Relaxed point defects in Mg17Sb4Te11 (Imm2)

Each is one defect in a periodic cell, named by the atoms that it adds and removes. Nearby atoms may have rearranged, and its site needn't be the most stable one. Unless it was free, the lattice is the bulk crystal's, which may come from another functional.

Mg in place of one Sb atom (Mg35Sb7Te22, charge -1), relaxed in r2SCAN+rVV10:
64
Lattice="0 0 -13.1299 13.7379 0 0 6.8689 -11.4615 -3.2825" pbc="T T T"
Mg 17.929 -11.431 -16.386
Sb 18.071 -9.043 -14.974
Te 13.807 -9.108 -14.863
Mg 8.962 -10.229 -14.188
Mg 11.417 -9 -13.376
Mg 6.521 -9.082 -13.246
Mg 16.014 -9.031 -13.155
Mg 6.991 -4.585 -13.229
Mg 11.331 -4.599 -13.106
Mg 16.233 -4.277 -13.098
Mg 13.689 -2.079 -13.112
Sb 2.324 -1.737 -11.652
Te 11.529 -11.352 -11.593
Te 15.998 -11.374 -11.574
Te 16.04 -6.655 -11.585
Te 6.899 -2.291 -11.582
Sb 11.419 -2.277 -11.552
Te 11.531 -6.868 -11.514
Te 6.823 -6.876 -11.444
Mg 13.798 -6.848 -9.951
Mg 13.761 -2.211 -10.003
Mg 4.594 -2.149 -9.956
Mg 9.295 -6.869 -9.866
Mg 9.164 -2.219 -9.894
Mg 9.42 -11.452 -9.757
Mg 4.451 -6.78 -9.817
Mg 6.888 -9.168 -9.716
Te 13.836 -9.119 -8.342
Te 9.096 -4.559 -8.315
Te 13.705 -4.507 -8.266
Te 4.594 -4.447 -8.316
Sb 9.192 -9.118 -8.204
Sb 18.303 -9.064 -8.23
Te 13.665 -0.01 -8.108
Mg 11.57 -9.104 -6.71
Mg 16.044 -9.248 -6.605
Mg 6.867 -8.947 -6.605
Mg 6.848 -4.662 -6.632
Mg 11.265 -4.68 -6.56
Mg 16.111 -4.581 -6.641
Mg 6.886 -0.017 -6.621
Mg 13.651 -2.307 -6.444
Mg 11.156 -0.008 -6.367
Te 16.032 -6.875 -5.075
Te 6.906 -2.372 -5.042
Sb 2.264 -2.341 -4.978
Te 11.509 -6.947 -4.93
Sb 11.338 -2.41 -4.945
Te 6.991 -6.848 -4.783
Mg 9.284 -10.96 -3.888
Mg 4.607 -2.326 -3.46
Mg 13.826 -6.867 -3.388
Mg 4.522 -6.749 -3.377
Mg 13.673 -2.403 -3.397
Mg 13.722 -11.425 -3.347
Mg 9.111 -2.639 -3.278
Mg 6.911 -9.288 -3.034
Mg 9.716 -7.957 -2.861
Te 4.763 -0.003 -1.938
Te 9.017 -0.172 -1.831
Te 13.455 -0.005 -1.849
Te 9.204 -5.027 -1.721
Te 4.672 -4.494 -1.682
Te 13.812 -4.534 -1.542

Mg in place of one Sb atom (Mg35Sb7Te22, charge -3), relaxed in r2SCAN+rVV10:
64
Lattice="0 0 -13.1299 13.7379 0 0 6.8689 -11.4615 -3.2825" pbc="T T T"
Te 13.725 -9.175 -14.818
Sb 18.548 -9.073 -14.675
Mg 8.89 -11.158 -13.646
Mg 11.041 -9.091 -13.565
Mg 7.821 -8.45 -13.642
Mg 16.125 -9.156 -13.361
Mg 16.013 -4.585 -13.195
Mg 6.863 -4.494 -13.234
Mg 11.444 -4.484 -13.196
Mg 14.181 -0.903 -12.625
Te 11.414 -6.87 -11.685
Sb 11.613 -2.177 -11.669
Te 11.445 -11.394 -11.604
Te 15.934 -11.423 -11.627
Te 15.942 -6.906 -11.63
Te 6.962 -2.248 -11.571
Te 6.819 -6.742 -11.437
Sb 2.395 -2.464 -11.416
Mg 13.659 -6.978 -10.056
Mg 6.835 -9.207 -9.959
Mg 13.756 -2.677 -9.994
Mg 9.36 -2.19 -10.019
Mg 4.379 -6.794 -9.905
Mg 9.252 -6.792 -9.919
Mg 4.693 -2.238 -9.91
Sb 9.122 -9.109 -8.355
Sb 18.277 -9.109 -8.371
Te 13.708 -9.175 -8.327
Te 4.587 -4.535 -8.275
Te 9.143 -4.492 -8.348
Te 13.681 -0.2 -8.175
Te 13.671 -4.773 -8.121
Mg 11.399 -9.217 -6.703
Mg 16.028 -9.199 -6.707
Mg 6.834 -9.022 -6.712
Mg 6.876 -4.604 -6.681
Mg 6.831 -0.026 -6.663
Mg 11.226 -4.727 -6.513
Mg 16.141 -4.66 -6.543
Mg 2.468 -0.075 -6.471
Mg 11.139 -0.068 -6.485
Mg 13.658 -2.386 -6.442
Te 20.11 -11.412 -5.242
Te 15.836 -11.443 -5.038
Te 16.036 -6.97 -5.003
Te 6.878 -6.811 -4.958
Sb 11.328 -2.415 -4.968
Te 6.841 -2.323 -5.026
Te 11.391 -7.009 -4.943
Sb 2.229 -2.389 -4.93
Mg 13.594 -11.408 -3.371
Mg 13.737 -6.959 -3.379
Mg 4.543 -2.348 -3.387
Mg 4.547 -6.944 -3.275
Mg 13.631 -2.385 -3.303
Mg 9.097 -2.322 -3.31
Mg 17.97 -11.234 -3.232
Mg 7.145 -9.406 -3.091
Mg 9.948 -10.166 -2.976
Mg 9.163 -7.184 -3.029
Te 4.524 -0.038 -1.816
Te 13.734 -4.678 -1.715
Te 4.577 -4.577 -1.703
Te 9.138 -4.608 -1.706

Mg in place of one Sb atom (Mg35Sb7Te22, charge +4, atomic moments summing to 0.2 μB), relaxed in r2SCAN+rVV10:
64
Lattice="0 0 -13.1299 13.7379 0 0 6.8689 -11.4615 -3.2825" pbc="T T T"
Sb 18.151 -9.06 -15.057
Te 13.855 -9.102 -14.944
Mg 9.018 -11.265 -13.462
Mg 16.056 -9.116 -13.185
Mg 11.317 -4.597 -13.18
Mg 16.138 -4.622 -13.22
Mg 6.833 -4.523 -13.245
Mg 11.098 -0.029 -13.127
Mg 6.131 -9.018 -12.999
Mg 13.594 -2.266 -13.047
Mg 12.179 -9.04 -12.845
Te 11.346 -11.428 -11.752
Te 6.874 -11.4 -11.586
Te 15.912 -11.421 -11.635
Te 16.039 -6.827 -11.578
Te 6.915 -2.289 -11.598
Sb 11.308 -2.316 -11.574
Te 6.9 -6.845 -11.507
Te 11.497 -6.801 -11.52
Sb 2.249 -2.266 -11.507
Mg 4.689 -2.386 -10.003
Mg 13.53 -2.437 -9.963
Mg 4.484 -6.797 -9.852
Mg 13.798 -6.829 -9.93
Mg 9.109 -2.3 -9.863
Mg 9.294 -6.842 -9.823
Mg 6.889 -9.138 -9.73
Mg 17.814 -11.456 -9.609
Mg 9.445 -11.399 -9.626
Te 13.733 -9.137 -8.387
Sb 18.3 -9.088 -8.279
Te 9.153 -4.573 -8.262
Te 4.637 -4.534 -8.285
Sb 9.155 -9.076 -8.198
Te 13.793 -4.557 -8.192
Mg 6.827 -9.101 -6.665
Mg 11.497 -9.117 -6.735
Mg 15.994 -9.112 -6.707
Mg 6.889 -4.566 -6.685
Mg 11.39 -4.625 -6.626
Mg 16.194 -4.554 -6.582
Mg 6.877 -0.013 -6.624
Mg 13.747 -2.253 -6.478
Te 11.639 -11.364 -5.09
Te 15.951 -11.405 -5.13
Te 16.047 -6.848 -5.066
Te 6.876 -2.31 -5.06
Te 11.605 -6.912 -5.02
Sb 11.432 -2.364 -4.983
Sb 2.314 -2.298 -4.964
Te 6.862 -11.429 -4.91
Te 6.905 -6.938 -4.841
Mg 9.337 -6.23 -3.764
Mg 13.856 -6.797 -3.397
Mg 13.738 -2.343 -3.411
Mg 4.632 -2.192 -3.422
Mg 9.135 -2.23 -3.389
Mg 4.46 -6.661 -3.343
Mg 6.917 -9.236 -3.05
Te 9.111 -4.518 -1.711
Te 4.595 -4.427 -1.728
Te 13.738 -4.535 -1.616
Mg 2.534 -0.369 -0.422
Mg 6.952 -0.007 -0.073

Mg in place of one Sb atom (Mg35Sb7Te22, charge -2, atomic moments summing to 0.3 μB), relaxed in r2SCAN+rVV10:
64
Lattice="0 0 -13.1299 13.7379 0 0 6.8689 -11.4615 -3.2825" pbc="T T T"
Mg 9.675 -10.106 -15.902
Te 13.725 -9.17 -14.814
Sb 18.536 -9.127 -14.793
Mg 7.672 -8.937 -13.87
Mg 11.127 -9.022 -13.485
Mg 9.184 -11.375 -13.314
Mg 16.133 -9.123 -13.349
Mg 6.883 -4.544 -13.212
Mg 16.017 -4.539 -13.201
Mg 11.494 -4.444 -13.185
Mg 14.017 -0.479 -12.238
Te 11.451 -6.831 -11.658
Te 11.506 -11.439 -11.581
Te 15.95 -11.403 -11.635
Te 6.906 -6.945 -11.625
Te 15.96 -6.866 -11.643
Te 6.963 -2.278 -11.577
Sb 11.619 -2.144 -11.632
Sb 2.395 -2.311 -11.535
Mg 13.694 -7.005 -10.03
Mg 4.482 -6.835 -10.022
Mg 9.239 -6.808 -9.953
Mg 13.812 -2.744 -10.043
Mg 9.348 -2.184 -10.016
Mg 6.858 -9.255 -9.946
Mg 4.685 -2.317 -9.947
Sb 18.26 -9.108 -8.418
Te 9.135 -4.5 -8.37
Te 13.674 -9.187 -8.291
Sb 9.139 -9.099 -8.345
Te 4.601 -4.596 -8.337
Te 13.741 -0.223 -8.171
Te 13.693 -4.78 -8.124
Mg 6.8 -9.038 -6.781
Mg 16.027 -9.215 -6.725
Mg 6.867 -4.515 -6.731
Mg 11.37 -9.215 -6.633
Mg 16.173 -4.697 -6.565
Mg 6.904 -0.03 -6.603
Mg 11.223 -4.708 -6.526
Mg 11.146 -0.082 -6.487
Mg 13.692 -2.409 -6.43
Mg 2.523 -0.082 -6.4
Te 20.184 -11.403 -5.194
Te 16.014 -6.992 -5.007
Te 6.843 -6.756 -5.014
Sb 11.363 -2.406 -4.956
Te 6.793 -2.317 -4.978
Te 11.238 -11.418 -4.931
Te 11.378 -6.976 -4.932
Sb 2.279 -2.428 -4.937
Mg 6.958 -9.166 -3.491
Mg 13.546 -11.419 -3.353
Mg 17.92 -11.309 -3.357
Mg 13.722 -6.941 -3.372
Mg 4.501 -6.876 -3.287
Mg 9.098 -2.364 -3.334
Mg 13.687 -2.375 -3.297
Mg 4.502 -2.257 -3.27
Mg 9.167 -7.1 -3.061
Te 8.889 -0.014 -1.8
Te 13.752 -4.665 -1.716
Te 4.593 -4.561 -1.679
Te 9.165 -4.611 -1.673

Mg in place of one Sb atom (Mg35Sb7Te22, charge -4, atomic moments summing to 0.2 μB), relaxed in r2SCAN+rVV10:
64
Lattice="0 0 -13.1299 13.7379 0 0 6.8689 -11.4615 -3.2825" pbc="T T T"
Mg 17.963 -11.253 -16.31
Te 13.726 -9.177 -14.811
Sb 18.575 -9.073 -14.67
Mg 8.929 -11.163 -13.683
Mg 10.941 -8.921 -13.685
Mg 7.775 -8.467 -13.64
Mg 16.138 -9.201 -13.387
Mg 15.989 -4.609 -13.195
Mg 6.855 -4.49 -13.241
Mg 11.403 -4.524 -13.207
Mg 14.127 -0.882 -12.569
Sb 11.568 -2.228 -11.669
Te 11.452 -11.363 -11.621
Te 15.944 -11.441 -11.615
Te 11.429 -6.861 -11.63
Te 15.944 -6.934 -11.638
Te 6.932 -2.242 -11.576
Te 6.83 -6.73 -11.425
Sb 2.375 -2.488 -11.43
Mg 6.839 -9.215 -9.967
Mg 13.679 -6.967 -10.028
Mg 13.733 -2.668 -10.008
Mg 9.326 -2.199 -10.031
Mg 4.379 -6.773 -9.916
Mg 9.262 -6.79 -9.887
Mg 4.658 -2.209 -9.918
Sb 18.277 -9.091 -8.381
Te 13.728 -9.187 -8.333
Sb 9.112 -9.122 -8.349
Te 4.576 -4.516 -8.277
Te 9.125 -4.484 -8.333
Te 13.68 -0.194 -8.192
Te 13.693 -4.753 -8.11
Mg 11.407 -9.215 -6.731
Mg 16.038 -9.189 -6.708
Mg 6.823 -9.019 -6.704
Mg 6.855 -4.63 -6.667
Mg 6.82 -0.043 -6.668
Mg 11.233 -4.725 -6.532
Mg 16.148 -4.654 -6.521
Mg 2.486 -0.071 -6.495
Mg 11.139 -0.07 -6.463
Mg 13.667 -2.362 -6.439
Te 20.099 -11.409 -5.236
Te 15.851 -11.422 -5.036
Te 11.389 -7.012 -4.986
Te 16.039 -6.968 -4.987
Sb 11.338 -2.424 -4.963
Te 6.845 -2.333 -5.027
Te 6.907 -6.819 -4.941
Sb 2.237 -2.372 -4.927
Mg 13.608 -11.395 -3.361
Mg 13.704 -6.975 -3.383
Mg 4.552 -2.362 -3.39
Mg 4.573 -6.953 -3.281
Mg 13.639 -2.376 -3.294
Mg 9.095 -2.293 -3.314
Mg 7.185 -9.41 -3.114
Mg 9.996 -10.205 -3.005
Mg 9.308 -7.26 -2.872
Te 4.562 -0.041 -1.846
Te 13.714 -4.686 -1.722
Te 4.563 -4.585 -1.704
Te 9.111 -4.583 -1.727

Te in place of one Sb atom (Mg85Sb19Te56, charge +1), relaxed in r2SCAN+rVV10:
160
Lattice="-6.8689 11.4615 9.8474 -6.8689 -11.4615 9.8474 13.7379 0 13.1299" pbc="T T T"
Te 4.621 -0.012 4.801
Te 0.015 0.013 4.916
Mg -2.408 -4.61 6.566
Mg -2.553 0.009 6.642
Mg -2.41 4.621 6.571
Mg 0.003 -2.288 6.66
Mg 2.543 0.005 6.659
Mg 0.003 2.286 6.677
Te -2.25 -6.922 8.14
Te -2.256 6.92 8.132
Sb -2.302 -2.329 8.157
Sb 2.303 -2.332 8.156
Sb -2.302 2.337 8.161
Sb 2.307 2.334 8.166
Mg 0.002 -2.351 9.745
Mg -4.458 -6.757 9.776
Mg -4.584 -2.271 9.762
Mg 4.587 -2.277 9.768
Mg -4.589 2.289 9.767
Mg 4.59 2.283 9.773
Mg 0 2.365 9.752
Mg -4.451 6.859 9.848
Mg -6.887 9.164 9.948
Te -4.59 -9.124 11.406
Te -4.608 -4.566 11.428
Te 4.606 -4.548 11.41
Te -4.638 0 11.375
Te 4.641 0.002 11.375
Te 9.093 0.004 11.365
Te -4.602 4.571 11.41
Te 4.604 4.554 11.41
Te 0.002 -4.588 11.504
Te -0.001 0.002 11.489
Te 0 4.597 11.507
Sb -4.574 9.159 11.461
Mg -6.892 -4.523 13.04
Mg -6.868 4.547 13.022
Mg -6.897 9.092 13.034
Mg -2.264 9.153 13.045
Mg -2.183 -9.183 13.113
Mg -6.97 -9.117 13.064
Mg -2.391 -4.595 13.13
Mg 2.419 -4.61 13.132
Mg -6.868 0.005 13.057
Mg 6.863 -0.001 13.064
Mg -2.408 4.611 13.13
Mg 2.414 4.618 13.133
Mg 0.008 -2.273 13.224
Mg -2.54 0.004 13.197
Mg 2.545 0.003 13.2
Mg 11.166 -0.032 13.192
Mg 0.006 2.284 13.222
Te -2.28 -6.902 14.682
Te 2.256 -6.906 14.694
Te -6.866 -2.293 14.701
Sb -2.305 -2.329 14.723
Sb 2.308 -2.33 14.725
Te 6.869 -2.303 14.696
Sb 11.422 -2.337 14.728
Te -6.858 2.308 14.691
Sb -2.301 2.329 14.721
Sb 2.31 2.333 14.724
Te 6.872 2.309 14.69
Sb 11.41 2.328 14.706
Te -2.263 6.903 14.698
Te 2.268 6.911 14.702
Te -6.849 -6.877 14.765
Te -6.868 6.864 14.793
Mg 0.003 -6.905 16.316
Mg 0.004 -2.357 16.309
Mg -9.151 -2.277 16.329
Mg -4.579 -2.279 16.329
Mg 4.586 -2.28 16.333
Mg 9.136 -2.287 16.339
Mg -9.146 2.288 16.293
Mg -4.575 2.283 16.324
Mg 4.585 2.284 16.336
Mg 0.004 2.362 16.306
Mg 0.005 6.91 16.318
Mg -4.455 -6.847 16.434
Mg 4.457 -6.843 16.408
Mg 9.116 2.285 16.357
Mg -4.453 6.846 16.413
Mg 4.46 6.849 16.422
Te -9.072 0.027 17.946
Te -4.633 0.003 17.934
Te 4.646 -0.001 17.943
Te 9.099 -0.003 17.942
Te -0.014 -9.151 17.962
Sb 4.562 -9.128 18.007
Te -4.607 -4.551 17.972
Te 4.606 -4.558 17.982
Te 9.139 -4.563 17.987
Te -4.599 4.553 17.973
Te 4.614 4.557 17.984
Te 9.142 4.562 17.983
Sb 4.566 9.142 18.017
Te -0.009 9.161 17.967
Te -0.006 -4.593 18.069
Te 0.002 0.001 18.058
Te 0.002 4.593 18.072
Mg 2.27 -9.178 19.597
Mg -6.863 -4.553 19.599
Mg 6.868 -4.517 19.58
Mg -6.833 -0.019 19.632
Mg 6.866 0.003 19.634
Mg 6.871 4.548 19.601
Mg -6.837 4.574 19.6
Mg 6.873 9.084 19.581
Mg 2.274 9.176 19.606
Mg -2.412 -4.614 19.698
Mg 2.406 -4.611 19.691
Mg -11.193 -0.079 19.686
Mg -2.403 4.619 19.698
Mg 2.414 4.615 19.696
Mg -0.001 -2.281 19.786
Mg -2.536 -0.001 19.766
Mg 2.544 0.001 19.764
Mg 0.002 2.284 19.785
Te -6.877 2.308 21.243
Te 2.257 -6.911 21.256
Te -6.862 -2.309 21.261
Sb -2.305 -2.331 21.29
Sb 2.304 -2.333 21.288
Te 6.869 -2.308 21.271
Sb -2.307 2.331 21.288
Sb 2.306 2.332 21.291
Te 6.872 2.308 21.263
Te 2.262 6.911 21.258
Te 6.87 -6.875 21.367
Te 6.873 6.877 21.364
Mg -0.011 -6.904 22.882
Mg 0 -2.362 22.872
Mg -4.575 -2.285 22.9
Mg 4.576 -2.268 22.892
Mg -4.573 2.283 22.9
Mg 4.584 2.284 22.894
Mg 0.001 2.367 22.87
Mg -0.001 6.919 22.878
Mg 6.758 -9.17 23.005
Mg 4.42 -6.812 22.981
Mg 4.449 6.838 22.973
Te 4.599 -4.542 24.547
Te -4.649 0.001 24.502
Te 4.642 0.004 24.509
Te 4.605 4.556 24.545
Te 0.003 -4.59 24.646
Te 0.001 0.003 24.621
Te 0 4.601 24.639
Mg -6.867 0.001 26.194
Mg 2.405 -4.608 26.269
Mg -2.544 0.001 26.325
Mg 2.542 0.001 26.321
Mg -0.003 2.286 26.336
Mg 2.41 4.619 26.252
Mg 0 -2.276 26.351
Sb 2.307 2.334 27.848
Sb 2.31 -2.321 27.86
Mg 0.003 2.367 29.403
Te 0.037 0.021 31.198

One interstitial Mg atom (Mg86Sb20Te55, charge +2), relaxed in r2SCAN+rVV10:
161
Lattice="-6.8689 11.4615 9.8474 -6.8689 -11.4615 9.8474 13.7379 0 13.1299" pbc="T T T"
Mg 2.242 0 3.155
Te 4.582 -0.009 4.736
Te -0.008 -0.003 4.876
Mg -2.45 -4.64 6.581
Mg -2.448 4.633 6.586
Mg -0.004 -2.31 6.67
Mg -0.002 2.302 6.67
Mg -2.74 -0.004 6.786
Mg 2.58 -0.006 6.794
Te -2.273 -6.938 8.149
Sb -2.307 -2.359 8.174
Sb 2.301 -2.374 8.174
Sb -2.305 2.349 8.175
Sb 2.303 2.361 8.173
Te -2.271 6.934 8.15
Mg -4.48 -6.791 9.798
Mg -0.007 -2.357 9.767
Mg -4.609 -2.287 9.777
Mg 4.589 -2.292 9.794
Mg -4.608 2.285 9.776
Mg -0.004 2.346 9.767
Mg 4.59 2.283 9.795
Mg -4.48 6.793 9.799
Sb -4.589 -9.15 11.445
Te -4.613 -4.577 11.424
Te 4.596 -4.562 11.415
Te -4.646 -0.001 11.37
Te 4.627 -0.005 11.376
Te 9.06 -0.001 11.359
Te -4.613 4.575 11.423
Te 4.596 4.555 11.415
Sb -4.591 9.149 11.444
Te -0.006 -4.598 11.505
Te -0.006 -0.006 11.488
Te -0.007 4.586 11.505
Mg -2.17 -9.048 13.011
Mg -7.009 -8.936 13.021
Mg -6.893 -4.513 13.023
Mg -6.88 -0.002 13.048
Mg -6.892 4.509 13.021
Mg -7.01 8.935 13.02
Mg -2.176 9.029 13.012
Mg -2.405 -4.593 13.126
Mg 2.41 -4.614 13.135
Mg 6.845 -0.001 13.071
Mg -2.406 4.578 13.126
Mg 2.41 4.606 13.135
Mg 0.003 -2.283 13.232
Mg -2.549 -0.007 13.193
Mg 2.54 -0.005 13.211
Mg 11.119 0.002 13.201
Mg 0.004 2.271 13.232
Te -2.26 -6.879 14.711
Te 2.264 -6.906 14.696
Te -6.866 -2.295 14.69
Sb -2.309 -2.329 14.724
Sb 2.305 -2.337 14.729
Te 6.848 -2.305 14.694
Sb 11.353 -2.34 14.713
Te -6.865 2.291 14.689
Sb -2.308 2.313 14.724
Sb 2.305 2.327 14.729
Te 6.848 2.303 14.695
Sb 11.354 2.342 14.714
Te -2.26 6.863 14.713
Te 2.265 6.899 14.696
Te -6.88 -6.817 14.827
Te -6.88 6.814 14.824
Mg 0.023 -6.889 16.325
Mg -0.001 -2.358 16.31
Mg -9.16 -2.292 16.288
Mg -4.584 -2.282 16.323
Mg 4.574 -2.284 16.342
Mg -9.159 2.287 16.288
Mg -4.583 2.27 16.323
Mg 4.574 2.283 16.343
Mg 0 2.352 16.31
Mg 0.024 6.883 16.326
Mg -4.448 -6.823 16.424
Mg 4.456 -6.84 16.413
Mg 9.085 -2.293 16.365
Mg 9.086 2.293 16.367
Mg -4.451 6.811 16.424
Mg 4.455 6.837 16.414
Te -9.065 -0.003 17.902
Te -4.629 -0.006 17.933
Te 4.622 -0.001 17.941
Te -0.035 -9.159 17.955
Sb 4.539 -9.134 17.998
Te 4.596 -4.558 17.986
Te 9.114 -4.569 17.994
Te -4.599 -4.547 17.98
Te 9.066 -0.001 17.954
Te -4.598 4.535 17.98
Te 4.597 4.556 17.988
Te 9.116 4.568 17.999
Sb 4.539 9.131 17.999
Te -0.036 9.151 17.955
Te -0.007 -4.592 18.071
Te -0.002 -0.003 18.058
Te -0.006 4.585 18.071
Mg 2.262 -9.181 19.598
Mg 6.846 -9.078 19.559
Mg -6.854 -4.583 19.59
Mg 6.846 -4.529 19.6
Mg -11.239 0.001 19.557
Mg -6.845 -0.008 19.601
Mg 6.822 0 19.641
Mg 6.846 4.532 19.603
Mg -6.855 4.572 19.589
Mg 6.846 9.08 19.56
Mg 2.261 9.178 19.599
Mg -2.405 -4.613 19.704
Mg 2.402 -4.611 19.696
Mg -2.405 4.606 19.704
Mg 2.402 4.605 19.698
Mg 0.003 -2.28 19.789
Mg -2.534 -0.004 19.762
Mg 2.535 -0.003 19.772
Mg 0.003 2.273 19.789
Te 2.234 -6.913 21.245
Te -6.831 -2.316 21.223
Te -6.829 2.302 21.219
Te 2.234 6.909 21.244
Sb -2.307 -2.329 21.291
Sb 2.305 -2.336 21.295
Te 6.859 -2.305 21.273
Sb -2.306 2.322 21.291
Sb 2.305 2.328 21.296
Te 6.86 2.304 21.273
Te 6.853 -6.887 21.381
Te 6.853 6.888 21.382
Mg -0.015 -6.915 22.883
Mg 0 -2.369 22.87
Mg -4.562 -2.3 22.902
Mg 4.569 -2.276 22.904
Mg -4.561 2.293 22.901
Mg 4.57 2.274 22.903
Mg 0 2.365 22.871
Mg -0.015 6.913 22.883
Mg 6.763 -9.193 23.045
Mg 4.401 -6.821 22.97
Mg 4.4 6.822 22.97
Mg 6.762 9.195 23.045
Te 4.587 -4.555 24.549
Te -4.681 -0.003 24.489
Te 4.627 -0.001 24.514
Te 4.587 4.553 24.547
Te -0.008 -4.602 24.638
Te -0.028 -0.003 24.611
Te -0.008 4.598 24.637
Mg -6.825 -0.004 26.232
Mg 2.388 -4.612 26.261
Mg -0.022 -2.283 26.333
Mg -2.563 -0.002 26.317
Mg 2.516 -0.002 26.317
Mg -0.021 2.279 26.332
Mg 2.389 4.609 26.259
Sb 2.285 -2.327 27.854
Sb 2.286 2.325 27.853
Te -0.03 0.001 31.175

Sb in place of one Te atom (Mg85Sb21Te54, charge -1), relaxed in r2SCAN+rVV10:
160
Lattice="-6.8689 11.4615 9.8474 -6.8689 -11.4615 9.8474 13.7379 0 13.1299" pbc="T T T"
Te 4.66 0.001 4.814
Sb -0.007 0.003 4.905
Mg 2.435 0.004 6.532
Mg -2.375 -4.586 6.566
Mg -0.003 -2.195 6.61
Mg -2.441 -0.001 6.552
Mg -0.006 2.202 6.61
Mg -2.38 4.587 6.57
Te -2.262 -6.9 8.12
Te -2.263 6.902 8.122
Sb -2.311 -2.319 8.165
Sb 2.315 -2.313 8.151
Sb -2.314 2.316 8.165
Sb 2.312 2.318 8.155
Mg 0.007 -2.37 9.708
Mg 4.564 -2.275 9.749
Mg 4.562 2.278 9.75
Mg 0.002 2.372 9.71
Mg -4.45 -6.846 9.847
Mg -4.567 -2.282 9.757
Mg -4.57 2.28 9.758
Mg -4.451 6.846 9.849
Mg -6.868 -9.173 9.961
Mg -6.866 9.173 9.962
Sb -4.563 -9.117 11.435
Te -4.617 -4.55 11.417
Te 4.614 -4.55 11.416
Te -4.655 -0.001 11.382
Te 4.655 0.001 11.382
Te 9.096 0 11.375
Te -4.619 4.549 11.418
Te 4.615 4.553 11.417
Sb -4.559 9.121 11.432
Te -0.001 -4.595 11.511
Te 0.002 0 11.487
Te 0 4.597 11.512
Mg -2.299 -9.195 13.047
Mg -2.296 9.195 13.048
Mg -6.87 -9.198 13.073
Mg -6.87 -4.573 13.052
Mg -2.416 -4.622 13.126
Mg 2.409 -4.615 13.122
Mg -6.87 0 13.072
Mg 6.874 0.002 13.071
Mg -6.87 4.577 13.053
Mg -2.416 4.622 13.127
Mg 2.41 4.615 13.123
Mg -6.864 9.204 13.074
Mg -0.002 -2.282 13.209
Mg -2.543 -0.001 13.19
Mg 2.542 0 13.188
Mg 11.191 -0.001 13.219
Mg -0.002 2.282 13.209
Te -2.27 -6.91 14.695
Te 2.262 -6.907 14.697
Te -6.873 -2.304 14.692
Sb -2.306 -2.331 14.722
Sb 2.306 -2.331 14.721
Te 6.875 -2.304 14.703
Sb 11.433 -2.339 14.72
Te -6.872 2.305 14.691
Sb -2.306 2.33 14.721
Sb 2.306 2.331 14.721
Te 6.874 2.307 14.704
Sb 11.43 2.341 14.717
Te -2.268 6.911 14.696
Te 2.264 6.907 14.698
Te -6.872 -6.868 14.773
Te -6.865 6.873 14.773
Mg -0.013 -6.919 16.31
Mg -0.002 -2.361 16.3
Mg -9.149 -2.287 16.337
Mg -4.59 -2.285 16.329
Mg 4.586 -2.279 16.327
Mg 9.171 -2.264 16.34
Mg -9.148 2.288 16.335
Mg -4.59 2.287 16.328
Mg 4.586 2.28 16.327
Mg 9.171 2.263 16.339
Mg -0.002 2.362 16.3
Mg -0.011 6.92 16.311
Mg -4.49 -6.872 16.41
Mg 4.456 -6.846 16.415
Mg 4.457 6.846 16.415
Mg -4.488 6.874 16.41
Te -9.093 0.001 17.934
Te -4.645 0.001 17.943
Te 4.634 0 17.943
Te 0.005 -9.153 17.981
Sb 4.565 -9.132 18.008
Te -4.604 -4.555 17.973
Te 4.608 -4.551 17.98
Te 9.14 -4.549 17.986
Te 9.081 -0.001 17.954
Te 9.138 4.548 17.984
Te -4.603 4.556 17.973
Te 4.606 4.551 17.98
Sb 4.565 9.13 18.009
Te 0.008 9.155 17.98
Te -0.002 -4.591 18.071
Te -0.004 0 18.058
Te -0.001 4.591 18.071
Mg 2.281 -9.181 19.615
Mg -6.872 -4.553 19.589
Mg 6.878 -4.541 19.601
Mg -6.876 0.002 19.633
Mg 6.874 0.001 19.632
Mg 6.877 4.542 19.6
Mg -6.872 4.556 19.587
Mg 6.87 9.105 19.601
Mg 2.282 9.18 19.616
Mg -2.419 -4.62 19.693
Mg 2.409 -4.614 19.692
Mg -2.418 4.622 19.693
Mg 2.409 4.614 19.693
Mg -0.004 -2.284 19.785
Mg -11.187 0.002 19.781
Mg -2.548 0 19.764
Mg 2.538 0 19.762
Mg -0.004 2.284 19.785
Te 2.259 -6.901 21.256
Te 6.868 -6.862 21.35
Te -6.868 -2.31 21.257
Sb -2.307 -2.332 21.289
Sb 2.3 -2.33 21.289
Te 6.858 -2.301 21.269
Te -6.87 2.314 21.256
Sb -2.308 2.332 21.288
Sb 2.3 2.329 21.289
Te 6.857 2.302 21.269
Te 2.261 6.901 21.257
Te 6.867 6.861 21.351
Mg 0.001 -6.918 22.883
Mg -0.004 -2.364 22.873
Mg -4.592 -2.281 22.893
Mg 4.582 -2.282 22.9
Mg -4.594 2.282 22.892
Mg 4.581 2.282 22.899
Mg -0.004 2.365 22.873
Mg 0.001 6.92 22.883
Mg 4.457 -6.85 22.98
Mg 4.458 6.852 22.983
Te 4.605 -4.548 24.544
Te -4.638 0 24.507
Te 4.637 -0.001 24.511
Te 4.606 4.549 24.542
Te 0.002 -4.595 24.643
Te 0.001 -0.001 24.622
Te 0.003 4.596 24.642
Mg -6.879 0.002 26.195
Mg 2.418 -4.624 26.269
Mg -2.543 -0.001 26.33
Mg 2.542 -0.001 26.334
Mg 2.419 4.624 26.269
Mg 0.003 -2.285 26.357
Mg 0.003 2.284 26.356
Sb 2.305 -2.332 27.857
Sb 2.306 2.331 27.856
Mg 0.002 2.356 29.448
Te 0 0 31.194
